Relaxed structures from a DFT study of TiBr4 adsorbed on bare Ge(100), with buckled dimers (p(2×2))

They can include metastable forms and reference structures, such as a clean host or a free molecule. Learned potentials proposed many of the starting structures, and made any amorphous part.

A slab (Br4Ge56H16Ti), relaxed in r2SCAN+rVV10 with the first 32 atoms held:
77
Lattice="11.3135 0 0 0 11.3135 0 0 0 31" pbc="T T F"
H 3.683 0.842 5.007
H 9.322 0.855 5
H 4.815 1.974 5.007
H 10.459 1.992 5
H 0.855 3.665 5
H 6.498 3.683 5.007
H 1.992 4.802 5
H 7.63 4.815 5.007
H 3.665 6.511 5
H 9.34 6.498 5.007
H 4.802 7.649 5
H 10.472 7.63 5.007
H 0.842 9.34 5.007
H 6.511 9.322 5
H 1.974 10.472 5.007
H 7.649 10.459 5
Ge 2.828 0 5.938
Ge 8.485 0 5.938
Ge 0 2.828 5.938
Ge 5.657 2.828 5.938
Ge 2.828 5.657 5.938
Ge 8.485 5.657 5.938
Ge 0 8.485 5.938
Ge 5.657 8.485 5.938
Ge 1.414 1.414 7.353
Ge 7.071 1.414 7.353
Ge 4.243 4.243 7.353
Ge 9.899 4.243 7.353
Ge 1.414 7.071 7.353
Ge 7.071 7.071 7.353
Ge 4.243 9.899 7.353
Ge 9.899 9.899 7.353
Ge 8.52 2.793 8.749
Ge 11.31 0.01 8.758
Ge 2.796 2.859 8.761
Ge 0.001 5.657 8.769
Ge 5.645 5.677 8.756
Ge 2.871 8.447 8.759
Ge 8.44 8.523 8.768
Ge 5.673 11.287 8.761
Ge 4.243 1.422 10.08
Ge 7.105 4.252 10.066
Ge 9.87 7.099 10.112
Ge 1.448 9.891 10.089
Ge 9.9 1.384 10.234
Ge 1.403 4.262 10.245
Ge 4.265 7.066 10.263
Ge 7.04 9.894 10.281
Ge 5.698 2.821 11.411
Ge 8.466 5.669 11.507
Ge 0.017 8.503 11.478
Ge 2.876 11.29 11.486
Ge 11.265 2.856 11.663
Ge 2.811 5.682 11.701
Ge 8.479 11.307 11.707
Ge 5.65 8.461 11.777
Ge 1.405 1.345 12.948
Ge 4.295 4.141 12.926
Ge 7.122 1.599 12.997
Ge 9.731 4.191 13.061
Ge 7.2 7.049 13.124
Ge 1.422 7.216 13.063
Ge 9.817 9.717 13.072
Ge 4.07 9.837 13.125
Ge 10.602 6.325 13.845
Ge 0.646 10.528 13.878
Ge 5.094 0.613 13.975
Ge 6.34 4.922 14.081
Ge 3.28 2.279 14.18
Ge 8.108 3.167 14.703
Ge 8.913 8.013 14.697
Ge 2.371 8.87 14.722
Br 1.863 4.784 15.851
Br 5.414 1.34 16.47
Ti 3.7 3.379 16.476
Br 5.46 5.156 16.587
Br 2.852 2.605 18.516

A slab (Br4Ge56H16Ti), relaxed in r2SCAN+rVV10 with the first 32 atoms held:
77
Lattice="11.3135 0 0 0 11.3135 0 0 0 31" pbc="T T F"
H 3.683 0.842 5.007
H 9.322 0.855 5
H 4.815 1.974 5.007
H 10.459 1.992 5
H 0.855 3.665 5
H 6.498 3.683 5.007
H 1.992 4.802 5
H 7.63 4.815 5.007
H 3.665 6.511 5
H 9.34 6.498 5.007
H 4.802 7.649 5
H 10.472 7.63 5.007
H 0.842 9.34 5.007
H 6.511 9.322 5
H 1.974 10.472 5.007
H 7.649 10.459 5
Ge 2.828 0 5.938
Ge 8.485 0 5.938
Ge 0 2.828 5.938
Ge 5.657 2.828 5.938
Ge 2.828 5.657 5.938
Ge 8.485 5.657 5.938
Ge 0 8.485 5.938
Ge 5.657 8.485 5.938
Ge 1.414 1.414 7.353
Ge 7.071 1.414 7.353
Ge 4.243 4.243 7.353
Ge 9.899 4.243 7.353
Ge 1.414 7.071 7.353
Ge 7.071 7.071 7.353
Ge 4.243 9.899 7.353
Ge 9.899 9.899 7.353
Ge 5.659 0 8.767
Ge 11.305 0.008 8.757
Ge 8.525 2.788 8.751
Ge 2.786 2.874 8.768
Ge 0.018 5.643 8.763
Ge 5.643 5.666 8.756
Ge 2.866 8.444 8.755
Ge 8.452 8.519 8.764
Ge 4.217 1.445 10.109
Ge 7.081 4.215 10.069
Ge 9.891 7.082 10.09
Ge 1.434 9.88 10.08
Ge 9.928 1.407 10.245
Ge 1.401 4.265 10.28
Ge 4.248 7.044 10.25
Ge 7.052 9.917 10.25
Ge 8.502 5.613 11.436
Ge 5.67 2.836 11.497
Ge 0.041 8.456 11.468
Ge 2.826 11.299 11.484
Ge 8.469 0.032 11.686
Ge 11.31 2.824 11.729
Ge 2.841 5.662 11.747
Ge 5.626 8.499 11.689
Ge 7.147 7.028 12.942
Ge 9.723 4.197 13.044
Ge 9.957 9.86 12.971
Ge 1.582 1.463 13.075
Ge 7.119 1.569 13.08
Ge 4.224 4.096 13.097
Ge 1.469 7.24 13.084
Ge 4.095 9.868 13.077
Ge 4.984 0.687 13.857
Ge 6.371 4.926 13.926
Ge 0.77 10.632 13.886
Ge 10.749 6.209 14.012
Ge 9.027 7.968 14.202
Ge 3.287 2.383 14.693
Ge 8.099 3.233 14.723
Ge 2.429 8.905 14.722
Br 6.84 9.576 16.109
Br 10.578 6.149 16.511
Ti 8.401 7.873 16.718
Br 6.946 6.042 17.137
Br 9.595 8.96 18.422

A slab (Br4Ge56H16Ti), relaxed in r2SCAN+rVV10 with the first 32 atoms held:
77
Lattice="11.3135 0 0 0 11.3135 0 0 0 31" pbc="T T F"
H 3.683 0.842 5.007
H 9.322 0.855 5
H 4.815 1.974 5.007
H 10.459 1.992 5
H 0.855 3.665 5
H 6.498 3.683 5.007
H 1.992 4.802 5
H 7.63 4.815 5.007
H 3.665 6.511 5
H 9.34 6.498 5.007
H 4.802 7.649 5
H 10.472 7.63 5.007
H 0.842 9.34 5.007
H 6.511 9.322 5
H 1.974 10.472 5.007
H 7.649 10.459 5
Ge 2.828 0 5.938
Ge 8.485 0 5.938
Ge 0 2.828 5.938
Ge 5.657 2.828 5.938
Ge 2.828 5.657 5.938
Ge 8.485 5.657 5.938
Ge 0 8.485 5.938
Ge 5.657 8.485 5.938
Ge 1.414 1.414 7.353
Ge 7.071 1.414 7.353
Ge 4.243 4.243 7.353
Ge 9.899 4.243 7.353
Ge 1.414 7.071 7.353
Ge 7.071 7.071 7.353
Ge 4.243 9.899 7.353
Ge 9.899 9.899 7.353
Ge 8.519 2.793 8.749
Ge 11.31 0.01 8.758
Ge 2.796 2.859 8.761
Ge 0.001 5.657 8.769
Ge 5.644 5.678 8.756
Ge 2.87 8.448 8.76
Ge 8.44 8.523 8.767
Ge 5.673 11.287 8.76
Ge 4.244 1.421 10.08
Ge 7.104 4.252 10.066
Ge 9.871 7.099 10.112
Ge 1.449 9.893 10.089
Ge 9.9 1.384 10.233
Ge 1.403 4.263 10.245
Ge 4.266 7.067 10.263
Ge 7.04 9.893 10.281
Ge 5.698 2.821 11.411
Ge 8.466 5.671 11.505
Ge 0.015 8.505 11.477
Ge 2.878 11.291 11.487
Ge 11.265 2.856 11.662
Ge 2.812 5.683 11.7
Ge 8.479 11.306 11.706
Ge 5.651 8.461 11.777
Ge 1.405 1.345 12.948
Ge 4.294 4.141 12.925
Ge 7.121 1.597 12.995
Ge 9.73 4.191 13.059
Ge 7.2 7.048 13.124
Ge 1.422 7.219 13.061
Ge 9.815 9.717 13.073
Ge 4.071 9.837 13.126
Ge 10.603 6.326 13.842
Ge 0.643 10.529 13.88
Ge 5.096 0.61 13.977
Ge 6.339 4.921 14.079
Ge 3.282 2.275 14.177
Ge 8.105 3.167 14.699
Ge 8.913 8.012 14.699
Ge 2.369 8.874 14.721
Br 1.877 4.79 15.845
Br 5.414 1.331 16.474
Ti 3.702 3.373 16.473
Br 5.466 5.141 16.597
Br 2.838 2.592 18.504
